Relaxed structures from a DFT study of these cases:
- Mg on In's site with added H near the interface of amorphous HfO2 on amorphous In3GaZn2O8
- Mg on In's site near the interface of amorphous HfO2 on amorphous In3GaZn2O8

They can include metastable forms and reference structures, such as a clean host or a free molecule. Learned potentials proposed many of the starting structures, and made any amorphous part.

A periodic cell (Ga10HHf40In29MgO160Zn20, charge +2), relaxed in r2SCAN:
261
Lattice="11 0 0 0 11 0 0 0 26.6804" pbc="T T T"
In 1.73 9.258 0.246
O 4.365 5.764 0.332
O 5.052 0.061 0.512
O 3.481 8.282 0.732
Ga 0.863 4.09 0.755
O 10.537 5.414 0.929
In 9.669 1.839 0.971
Zn 5.069 1.924 1.072
O 0.407 7.821 1.153
O 7.016 5.326 1.417
Zn 6.916 7.403 1.399
O 7.424 9.664 1.459
O 8.864 7.354 1.589
In 9.608 9.408 1.79
In 1.945 0.983 1.888
O 0.615 2.616 1.937
In 4.889 9.537 1.93
O 0.697 10.272 1.876
O 1.964 5.088 1.968
Zn 7.223 0.478 2.145
In 3.665 6.54 2.115
In 8.889 5.272 2.327
O 3.587 2.208 2.416
Zn 5.918 4.147 2.428
Ga 0.734 6.46 2.41
O 9.227 0.416 2.504
O 6.453 2.318 2.476
O 9.165 3.217 2.771
O 5.41 7.647 2.754
O 3.143 10.449 2.908
Zn 3.025 3.836 3.306
O 2.102 7.361 3.326
O 4.614 5.05 3.458
O 5.814 10.771 3.484
In 1.516 9.29 3.615
O 10.506 5.916 3.68
Zn 4.254 0.893 3.813
Zn 7.753 2.433 3.948
O 10.269 9.091 3.897
In 10.986 3.419 4.015
O 7.879 5.638 4.237
O 0.608 1.336 4.362
In 9.938 0.11 4.548
In 5.812 6.585 4.619
In 9.269 7.372 4.685
O 1.832 4.089 4.763
O 8.021 0.719 4.981
O 7.324 8.098 4.952
In 6.697 9.983 5.227
O 3.47 1.453 5.451
O 6.94 3.095 5.65
O 9.662 3.599 5.63
O 3.883 6.991 5.555
O 1.906 9.508 5.675
Ga 8.014 4.634 5.825
In 1.522 1.022 6.223
In 2.517 5.445 6.192
Ga 3.455 8.626 6.199
O 4.799 9.877 6.192
O 6.268 5.495 6.36
O 9.993 7.83 6.599
O 10.66 10.861 6.586
Ga 4.272 0.54 6.83
Zn 5.362 3.674 6.836
In 7.537 1.469 6.939
Zn 0.48 9.011 7.028
O 7.36 10.398 7.215
O 0.831 5.252 7.398
O 5.505 1.703 7.485
O 3.744 4.442 7.531
O 8.699 5.273 7.507
In 10.421 3.79 7.641
O 2.042 7.513 7.676
O 2.768 0.327 7.863
O 0.76 2.118 7.938
Ga 9.208 6.979 7.972
O 8.975 2.264 8.149
O 3.258 8.282 8.105
Zn 6.586 5.956 8.173
In 10.288 0.512 8.552
O 7.59 7.524 8.818
O 6.231 4.183 8.966
Zn 1.291 6.195 8.968
O 0.588 9.602 9.009
H 4.573 7.232 9.085
In 6.937 9.696 9.074
Zn 2.064 1.994 9.355
O 10.481 6.995 9.408
Zn 5.325 1.339 9.468
In 2.711 9.921 9.478
In 4.18 4.544 9.582
O 4.862 10.391 9.634
O 5.064 6.671 9.725
O 8.986 10.037 9.666
O 7.184 1.191 9.768
In 7.925 3.34 9.811
O 9.962 4.218 9.831
O 3.906 2.506 9.872
Ga 10.294 8.813 10.192
O 2.557 5.868 10.348
O 10.37 1.132 10.525
O 2.305 0.514 10.745
Ga 9.719 5.864 10.84
In 6.997 7.136 11.057
O 6.546 9.134 11.123
O 1.605 3.026 11.156
O 7.924 5.289 11.206
In 8.444 0.567 11.275
O 9.115 7.692 11.342
Mg 3.794 7.082 11.386
O 3.276 8.966 11.458
In 10.575 2.989 11.606
Ga 4.98 10.061 11.597
Zn 0.737 0.335 11.809
O 8.463 2.686 11.804
In 3.529 1.954 11.934
O 0.05 9.456 11.865
O 4.038 4.155 12.015
In 1.989 4.814 12.146
O 5.36 0.848 12.227
O 10.838 5.274 12.2
O 5.412 6.746 12.5
Zn 8.037 4.213 12.948
In 1.525 8.408 12.896
O 10.812 1.429 13.13
O 8.175 10.612 13.058
O 2.617 6.623 13.173
In 9.231 8.757 13.156
Ga 4.993 5.099 13.259
O 2.601 0.998 13.57
O 5.118 9.783 13.582
O 6.366 4.049 13.787
O 10.809 7.551 13.881
O 1.181 3.91 13.952
O 7.75 7.647 14.018
Zn 5.895 8.019 13.993
Hf 6.303 0.389 14.236
O 9.205 4.598 14.419
Hf 10.98 5.605 14.408
Zn 3.391 10.422 14.425
Zn 9.738 0.674 14.688
Hf 1.151 2.001 14.707
O 2.315 8.777 14.766
O 4.306 5.285 14.98
O 5.208 1.909 15.087
O 0.454 10.883 15.34
O 8.008 0.459 15.395
Hf 3.173 6.986 15.429
O 10.392 2.382 15.648
Zn 8.267 6.708 15.578
O 4.951 7.935 15.676
Hf 5.817 3.895 15.784
O 1.495 5.908 15.835
O 5.737 10.681 16.082
O 2.439 2.385 16.213
O 10.004 5.97 16.249
O 3.052 10.761 16.331
O 7.485 2.824 16.385
Hf 9.262 3.868 16.441
O 6.927 5.462 16.378
Hf 1.329 9.73 16.708
Hf 4.325 1.206 16.859
O 7.664 7.951 17.038
Hf 5.831 8.93 17.22
Hf 7.818 0.958 17.343
O 4.633 3.405 17.33
O 2.523 7.823 17.305
O 10.81 8.29 17.384
O 0.145 4.113 17.571
Hf 0.655 6.413 17.68
O 9.502 10.703 17.652
Hf 2.031 3.323 17.913
O 9.25 2.104 18.247
O 8.639 4.668 18.205
O 5.953 1.275 18.274
Hf 9.049 8.824 18.342
Hf 7.086 6.028 18.357
O 5.317 7.388 18.43
O 4.507 9.91 18.515
O 7.234 10.05 18.49
O 1.282 10.678 18.486
O 3.364 1.875 18.669
O 2.191 5.189 18.713
O 0.899 2.151 19.123
Hf 10.49 0.576 19.248
O 5.984 4.809 19.327
Hf 5.244 2.998 19.447
Hf 10.067 3.698 19.443
Hf 3.615 8.158 19.388
O 10.69 5.878 19.499
O 8.354 7.205 19.489
O 1.5 7.727 19.74
O 10.018 9.502 19.998
Hf 5.91 10.708 20.039
Hf 2.508 0.682 20.102
O 6.841 2.431 20.485
O 4.531 1.049 20.715
O 9.83 1.963 20.709
O 8.718 4.518 20.724
Hf 1.544 5.79 20.653
O 3.638 6.579 20.654
O 2.728 9.718 20.735
O 5.094 9.048 20.907
O 0.642 0.196 21.012
O 0.497 4.007 21.038
O 4.302 3.698 21.135
Hf 9.305 6.361 21.15
Hf 0.713 9.082 21.199
O 7.36 10.663 21.363
O 2.309 1.938 21.715
O 0.117 6.99 21.878
Hf 7.505 3.475 21.985
Hf 0.323 2.155 22.089
O 8.041 7.627 22.088
Hf 4.419 5.503 22.223
O 6.433 5.203 22.381
O 2.275 5.645 22.542
Hf 3.916 9.145 22.598
Hf 4.164 2.163 22.653
Hf 8.223 9.54 22.663
O 1.973 8.574 22.824
O 10.236 9.41 22.797
O 4.222 0.044 23.106
O 8.885 5.385 23.082
O 6.208 2.363 23.248
O 8.915 2.622 23.277
O 4.81 7.378 23.27
O 4.053 4.064 23.626
O 0.615 0.687 23.718
O 0.454 3.268 23.815
Hf 7.282 6.594 23.801
Hf 1.365 6.874 23.832
O 7.29 8.655 24.261
O 8.629 10.931 24.259
O 3.225 1.844 24.548
Hf 9.743 4.22 24.547
Hf 7.54 1.723 24.687
Hf 10.524 10.263 24.689
O 6.155 0.2 24.927
O 10.951 5.917 24.917
O 3.753 9.213 24.856
O 5.774 5.811 24.994
O 2.817 6.311 25.058
O 0.598 8.509 25.241
Hf 4.146 0.135 25.251
Hf 1.187 1.915 25.258
O 8.069 3.523 25.495
O 8.424 6.282 25.498
Hf 3.876 4.334 25.6
Hf 4.5 7.393 25.587
Hf 7.311 9.892 26.056
O 10.856 0.59 26.193
O 10.627 3.147 26.211
O 9.312 9.161 26.217
O 5.323 3.167 26.327
O 2.203 3.499 26.302
Zn 6.781 4.703 26.296
Hf 10.05 7.124 26.361
O 2.392 0.316 26.485
O 6.044 8.32 26.551
O 7.949 0.974 26.664

A periodic cell (Ga10HHf40In29MgO160Zn20), relaxed in r2SCAN:
261
Lattice="11 0 0 0 11 0 0 0 26.6804" pbc="T T T"
O 4.332 5.744 0.332
In 1.713 9.256 0.259
O 5.054 0.01 0.511
Ga 0.83 4.088 0.743
O 3.459 8.261 0.727
In 9.612 1.842 0.949
O 10.502 5.401 0.917
Zn 5.053 1.874 1.075
O 0.386 7.796 1.13
O 6.992 5.301 1.427
Zn 6.891 7.391 1.42
O 7.402 9.658 1.477
O 8.838 7.34 1.591
In 9.596 9.391 1.792
O 0.562 2.622 1.912
O 0.681 10.225 1.894
In 1.863 0.965 1.979
O 1.928 5.048 1.997
In 4.854 9.503 1.953
In 3.645 6.505 2.116
Zn 7.206 0.424 2.271
In 8.867 5.263 2.341
O 3.553 2.17 2.406
Zn 5.903 4.111 2.431
Ga 0.716 6.457 2.402
O 9.217 0.41 2.474
O 6.401 2.268 2.521
O 9.118 3.2 2.768
O 5.375 7.605 2.759
O 3.117 10.418 2.917
Zn 3.014 3.798 3.31
O 2.097 7.346 3.29
O 4.592 5.011 3.462
O 5.774 10.706 3.536
O 10.499 5.908 3.669
In 1.518 9.259 3.679
Zn 4.241 0.867 3.802
O 10.246 9.093 3.891
Zn 7.721 2.448 3.984
In 10.975 3.41 3.979
O 0.678 1.292 4.237
O 7.881 5.611 4.251
In 9.933 0.144 4.501
In 5.779 6.557 4.655
In 9.228 7.371 4.673
O 1.851 3.906 4.823
O 7.991 0.697 4.95
O 7.273 8.095 4.861
In 6.633 9.943 5.315
O 3.487 1.369 5.454
O 9.781 3.644 5.65
O 3.837 6.881 5.635
O 7.035 3.103 5.707
O 1.844 9.303 5.73
Ga 8.08 4.654 5.883
In 1.524 1.249 6.197
In 2.619 5.242 6.242
O 4.721 9.72 6.306
O 6.318 5.526 6.391
Ga 3.351 8.447 6.449
O 10.667 0.072 6.497
O 9.892 7.926 6.553
Ga 4.25 0.435 6.851
Zn 5.503 3.609 6.938
Zn 0.292 9.184 6.912
In 7.615 1.426 6.971
O 7.441 10.351 7.207
O 5.552 1.564 7.432
O 8.837 5.316 7.462
O 1.014 5.522 7.476
O 3.816 4.234 7.558
In 10.569 3.982 7.681
O 2.732 0.373 7.879
O 0.853 2.268 7.936
Ga 9.175 7.048 7.967
O 9.065 2.324 8.097
Zn 6.307 6.117 8.188
O 2.848 8.06 8.186
In 10.308 0.588 8.547
O 6.32 4.092 8.841
O 7.566 7.558 8.755
O 0.476 9.752 8.801
Zn 1.516 6.681 8.995
In 7.055 9.655 9.104
O 10.48 7.029 9.302
In 2.585 9.796 9.314
Zn 5.404 1.263 9.433
Zn 2.159 1.972 9.365
In 4.314 4.497 9.628
O 7.279 1.172 9.72
O 9.078 10.039 9.72
O 4.969 10.314 9.653
In 8.003 3.354 9.775
O 10.034 4.236 9.809
O 5.237 6.508 9.79
O 3.998 2.423 9.914
Ga 10.531 8.799 10.246
O 2.678 5.702 10.287
O 10.482 1.194 10.509
O 1.505 8.139 10.7
O 2.405 0.246 10.827
Ga 9.785 5.898 10.788
Mg 3.751 7.271 10.935
In 6.929 7.03 11.021
O 1.68 2.895 11.175
O 7.981 5.254 11.179
O 6.742 9.091 11.207
In 8.568 0.562 11.254
O 9.166 7.643 11.299
In 10.629 3.026 11.618
H 3.048 9.886 11.567
Ga 5.285 10.137 11.617
Zn 0.771 0.346 11.841
O 8.517 2.684 11.777
O 3.66 9.14 11.815
In 3.6 1.913 11.968
O 4.066 4.058 12.092
In 2.049 4.785 12.075
O 10.789 9.65 12.051
O 5.487 0.905 12.246
O 10.885 5.231 12.159
O 5.205 6.823 12.481
In 1.284 8.277 12.816
Zn 8.089 4.223 12.919
O 10.831 1.464 13.146
In 9.064 8.766 13.065
O 8.113 10.716 13.06
Ga 4.98 5.15 13.226
O 2.248 6.46 13.42
O 2.644 0.956 13.577
O 5.295 9.87 13.723
O 6.408 4.158 13.768
O 1.226 3.859 13.914
O 10.628 7.51 13.908
O 7.664 7.607 13.996
Zn 5.812 7.999 13.977
Hf 6.399 0.451 14.253
O 9.275 4.583 14.395
Hf 0.071 5.6 14.378
Zn 3.43 10.326 14.367
Zn 9.787 0.689 14.675
Hf 1.196 1.993 14.691
O 2.238 8.762 14.681
O 4.322 5.314 14.977
O 5.203 1.954 15.076
O 8.1 0.411 15.424
Hf 3.099 6.957 15.374
O 0.487 10.926 15.38
Zn 8.317 6.721 15.534
O 10.447 2.404 15.674
Hf 5.828 3.919 15.742
O 4.859 7.991 15.675
O 1.516 5.816 15.938
O 2.468 2.394 16.225
O 10.023 5.963 16.25
O 5.861 10.804 16.206
O 7.498 2.808 16.34
O 3.121 10.734 16.3
Hf 9.277 3.869 16.407
O 6.959 5.467 16.36
Hf 1.373 9.737 16.674
Hf 4.341 1.242 16.842
O 7.641 7.965 17.016
Hf 5.803 8.945 17.189
Hf 7.785 0.93 17.334
O 4.687 3.423 17.33
O 2.487 7.832 17.302
O 10.795 8.303 17.378
O 0.112 4.105 17.615
Hf 0.625 6.431 17.688
O 9.48 10.697 17.668
Hf 1.994 3.331 17.908
O 8.616 4.651 18.2
O 5.938 1.295 18.327
O 9.224 2.083 18.269
Hf 7.077 6.027 18.329
Hf 9.031 8.822 18.326
O 5.303 7.401 18.419
O 4.486 9.906 18.53
O 7.22 10.037 18.524
O 1.29 10.676 18.476
O 3.357 1.913 18.675
O 2.175 5.175 18.749
O 0.888 2.137 19.13
Hf 10.478 0.569 19.238
O 5.974 4.84 19.344
Hf 5.233 3.022 19.436
Hf 10.024 3.682 19.438
Hf 3.594 8.154 19.361
O 10.664 5.877 19.516
O 8.337 7.199 19.478
O 1.471 7.719 19.744
O 10.003 9.489 20
Hf 5.895 10.71 20.035
Hf 2.497 0.682 20.079
O 6.816 2.459 20.509
O 4.509 1.046 20.726
O 9.814 1.944 20.718
O 8.696 4.519 20.734
Hf 1.514 5.78 20.652
O 3.614 6.596 20.664
O 2.714 9.709 20.73
O 5.086 9.049 20.918
O 0.635 0.188 21.009
O 0.469 3.997 21.047
O 4.276 3.703 21.138
Hf 9.28 6.363 21.139
Hf 0.696 9.08 21.191
O 7.328 10.68 21.388
O 2.292 1.933 21.711
O 0.086 6.987 21.893
Hf 7.477 3.494 22
Hf 0.311 2.149 22.08
O 8.014 7.628 22.09
Hf 4.388 5.501 22.213
O 6.4 5.215 22.388
O 2.25 5.64 22.545
Hf 4.14 2.156 22.644
Hf 3.899 9.139 22.584
Hf 8.197 9.541 22.664
O 1.954 8.567 22.823
O 10.212 9.411 22.799
O 4.183 0.036 23.114
O 8.845 5.38 23.09
O 6.178 2.368 23.259
O 8.887 2.62 23.281
O 4.794 7.374 23.282
O 4.026 4.06 23.624
O 0.599 0.676 23.729
O 0.429 3.254 23.815
Hf 7.245 6.6 23.802
Hf 1.339 6.874 23.827
O 7.262 8.661 24.267
O 8.605 10.93 24.259
Hf 9.72 4.207 24.537
O 3.205 1.844 24.557
Hf 7.513 1.714 24.682
Hf 10.497 10.256 24.692
O 6.122 0.196 24.922
O 10.918 5.914 24.909
O 3.728 9.203 24.862
O 5.746 5.796 25.002
O 2.79 6.307 25.058
O 0.571 8.508 25.243
Hf 4.114 0.124 25.256
Hf 1.166 1.9 25.269
O 8.045 3.514 25.5
O 8.385 6.282 25.502
Hf 3.858 4.316 25.595
Hf 4.472 7.385 25.591
Hf 7.268 9.898 26.077
O 10.829 0.578 26.202
O 10.595 3.135 26.199
O 9.276 9.155 26.222
O 2.167 3.513 26.287
Zn 6.761 4.699 26.298
O 5.294 3.151 26.354
Hf 10.017 7.118 26.354
O 2.372 0.317 26.506
O 7.913 0.969 26.648
O 6.027 8.296 26.56

A periodic cell (Ga10HHf40In29MgO160Zn20), relaxed in r2SCAN:
261
Lattice="11 0 0 0 11 0 0 0 26.6804" pbc="T T T"
O 4.344 5.748 0.326
In 1.721 9.255 0.254
O 5.044 0.021 0.523
Ga 0.844 4.081 0.746
O 3.47 8.269 0.73
O 10.513 5.395 0.917
In 9.627 1.839 0.952
Zn 5.04 1.885 1.09
O 0.402 7.79 1.129
O 7.006 5.313 1.421
Zn 6.904 7.402 1.422
O 7.412 9.652 1.47
O 8.853 7.343 1.595
In 9.604 9.393 1.789
O 0.581 2.615 1.922
O 0.693 10.222 1.893
In 1.879 0.957 1.994
O 1.944 5.052 1.985
In 4.852 9.516 1.963
In 3.653 6.513 2.107
Zn 7.208 0.44 2.22
In 8.88 5.256 2.337
O 3.563 2.161 2.443
Zn 5.915 4.125 2.424
Ga 0.727 6.45 2.401
O 9.225 0.408 2.474
O 6.427 2.288 2.494
O 9.137 3.195 2.774
O 5.38 7.615 2.758
O 3.115 10.408 2.964
Zn 3.026 3.809 3.311
O 2.107 7.339 3.299
O 4.602 5.023 3.454
O 5.785 10.733 3.518
O 10.503 5.916 3.665
In 1.504 9.245 3.686
Zn 4.234 0.856 3.859
O 10.259 9.099 3.892
Zn 7.72 2.441 3.974
In 10.991 3.391 3.993
O 7.882 5.609 4.24
O 0.698 1.28 4.268
In 9.94 0.148 4.504
In 5.789 6.561 4.643
In 9.23 7.371 4.652
O 1.85 3.97 4.803
O 7.281 8.103 4.844
O 8.005 0.708 4.952
In 6.662 9.963 5.287
O 3.493 1.356 5.515
O 7.033 3.097 5.699
O 9.792 3.658 5.652
O 3.848 6.902 5.651
O 1.821 9.25 5.764
Ga 8.075 4.646 5.867
In 1.536 1.151 6.245
In 2.59 5.275 6.245
O 4.752 9.752 6.266
O 6.311 5.523 6.372
Ga 3.395 8.509 6.37
O 10.649 0.042 6.512
O 9.873 7.911 6.543
Ga 4.255 0.427 6.939
Zn 5.487 3.607 6.926
In 7.614 1.431 6.98
Zn 0.259 9.168 6.959
O 7.436 10.358 7.196
O 5.553 1.594 7.45
O 3.822 4.299 7.541
O 8.803 5.297 7.458
O 1.016 5.548 7.533
In 10.562 3.977 7.683
O 2.716 0.234 7.898
O 0.859 2.259 7.929
Ga 9.1 7.044 7.933
O 9.074 2.323 8.097
Zn 6.3 6.091 8.181
O 3.092 8.063 8.223
In 10.33 0.574 8.569
H 3.872 7.584 8.59
O 7.505 7.582 8.728
O 6.303 4.122 8.85
O 0.53 9.732 8.82
In 7.015 9.711 9.103
Zn 1.364 6.57 9.166
O 10.344 7 9.288
Zn 2.124 1.945 9.378
Zn 5.395 1.314 9.475
In 4.279 4.519 9.617
In 2.631 9.766 9.603
O 4.933 10.376 9.579
O 7.274 1.175 9.697
O 5.149 6.582 9.738
O 9.072 10.035 9.705
In 7.998 3.369 9.755
O 10.025 4.25 9.807
O 3.971 2.469 9.887
Ga 10.491 8.791 10.244
O 2.683 5.723 10.331
O 10.435 1.204 10.522
O 1.266 8.025 10.63
O 2.306 0.464 10.757
Ga 9.742 5.918 10.806
In 6.94 7.091 10.954
O 1.65 2.982 11.195
O 7.951 5.279 11.159
O 6.65 9.134 11.165
In 8.529 0.565 11.252
Mg 3.839 7.112 11.267
O 9.126 7.678 11.334
O 3.529 9.029 11.539
In 10.602 3.046 11.59
Ga 5.085 10.073 11.566
O 8.482 2.701 11.756
Zn 0.759 0.394 11.875
In 3.557 1.929 11.943
O 4.071 4.072 12.095
In 2.04 4.809 12.128
O 10.832 9.689 12.073
O 5.404 0.859 12.213
O 10.851 5.246 12.176
O 5.411 6.752 12.522
In 1.425 8.345 12.72
Zn 8.05 4.225 12.898
In 9.166 8.797 13.109
O 8.093 10.715 13.054
O 10.799 1.527 13.155
O 2.608 6.595 13.218
Ga 5.005 5.108 13.26
O 2.589 0.999 13.574
O 5.184 9.836 13.662
O 6.405 4.081 13.798
O 10.761 7.512 13.842
O 1.22 3.938 13.962
Zn 5.873 8.03 13.97
O 7.739 7.762 14.113
Hf 6.347 0.405 14.206
Zn 3.368 10.372 14.342
O 9.192 4.625 14.409
Hf 10.982 5.611 14.38
Zn 9.752 0.723 14.666
Hf 1.164 2.039 14.696
O 2.236 8.779 14.677
O 4.325 5.294 14.997
O 5.202 1.926 15.084
Hf 3.138 6.989 15.33
O 8.056 0.447 15.405
O 0.462 10.957 15.381
Zn 8.29 6.721 15.569
O 10.408 2.436 15.664
O 4.901 7.967 15.667
Hf 5.817 3.898 15.766
O 1.494 5.918 15.848
O 2.452 2.389 16.226
O 5.83 10.752 16.166
O 10.006 5.972 16.259
O 3.098 10.735 16.293
O 7.482 2.815 16.389
Hf 9.247 3.885 16.425
O 6.955 5.452 16.378
Hf 1.351 9.744 16.655
Hf 4.336 1.21 16.84
O 7.637 7.94 17.061
Hf 5.81 8.934 17.194
Hf 7.789 0.931 17.326
O 4.654 3.409 17.342
O 2.505 7.841 17.3
O 10.798 8.301 17.374
O 0.136 4.118 17.593
Hf 0.651 6.434 17.663
O 9.48 10.691 17.662
Hf 2.018 3.325 17.912
O 8.625 4.657 18.221
O 5.939 1.278 18.311
O 9.238 2.082 18.261
Hf 7.073 6.027 18.346
Hf 9.037 8.816 18.335
O 5.298 7.387 18.424
O 4.489 9.902 18.525
O 7.223 10.034 18.518
O 1.286 10.674 18.471
O 3.358 1.885 18.673
O 2.188 5.189 18.725
O 0.891 2.142 19.125
Hf 10.484 0.567 19.231
O 5.976 4.82 19.346
Hf 3.584 8.148 19.338
Hf 5.235 3.002 19.435
Hf 10.05 3.682 19.432
O 10.677 5.874 19.509
O 8.342 7.193 19.495
O 1.47 7.719 19.736
O 10.005 9.488 20.003
Hf 5.905 10.704 20.035
Hf 2.502 0.668 20.08
O 6.823 2.439 20.504
Hf 1.524 5.782 20.642
O 4.518 1.041 20.724
O 9.826 1.944 20.715
O 8.72 4.501 20.742
O 3.616 6.596 20.658
O 2.721 9.7 20.726
O 5.1 9.051 20.92
O 0.64 0.183 21.006
O 0.491 3.994 21.041
O 4.279 3.693 21.133
Hf 9.294 6.351 21.138
Hf 0.702 9.075 21.189
O 7.345 10.675 21.383
O 2.301 1.922 21.711
O 0.098 6.982 21.889
Hf 7.486 3.48 21.992
Hf 0.321 2.145 22.077
O 8.03 7.618 22.093
Hf 4.396 5.495 22.203
O 6.41 5.204 22.381
O 2.26 5.636 22.539
Hf 4.148 2.149 22.644
Hf 3.909 9.133 22.578
Hf 8.207 9.533 22.66
O 1.961 8.564 22.82
O 10.221 9.406 22.798
O 4.195 0.03 23.114
O 8.856 5.372 23.093
O 6.187 2.359 23.26
O 8.891 2.613 23.284
O 4.799 7.368 23.278
O 4.037 4.056 23.619
O 0.608 0.671 23.727
O 0.434 3.249 23.815
Hf 7.258 6.59 23.799
Hf 1.349 6.868 23.822
O 7.271 8.653 24.262
O 8.61 10.921 24.26
Hf 9.727 4.203 24.54
O 3.212 1.837 24.555
Hf 7.521 1.709 24.685
Hf 10.507 10.251 24.688
O 6.129 0.19 24.932
O 10.93 5.909 24.908
O 3.734 9.201 24.863
O 5.756 5.791 24.997
O 2.8 6.303 25.055
O 0.581 8.503 25.24
Hf 4.122 0.12 25.259
Hf 1.175 1.895 25.27
O 8.054 3.507 25.506
O 8.398 6.277 25.501
Hf 3.865 4.318 25.59
Hf 4.484 7.383 25.586
Hf 7.284 9.885 26.068
O 10.837 0.572 26.2
O 10.608 3.13 26.204
O 9.29 9.148 26.219
O 2.178 3.507 26.286
Zn 6.768 4.696 26.298
O 5.295 3.153 26.36
Hf 10.031 7.112 26.354
O 2.379 0.318 26.512
O 6.038 8.293 26.553
O 7.924 0.961 26.654
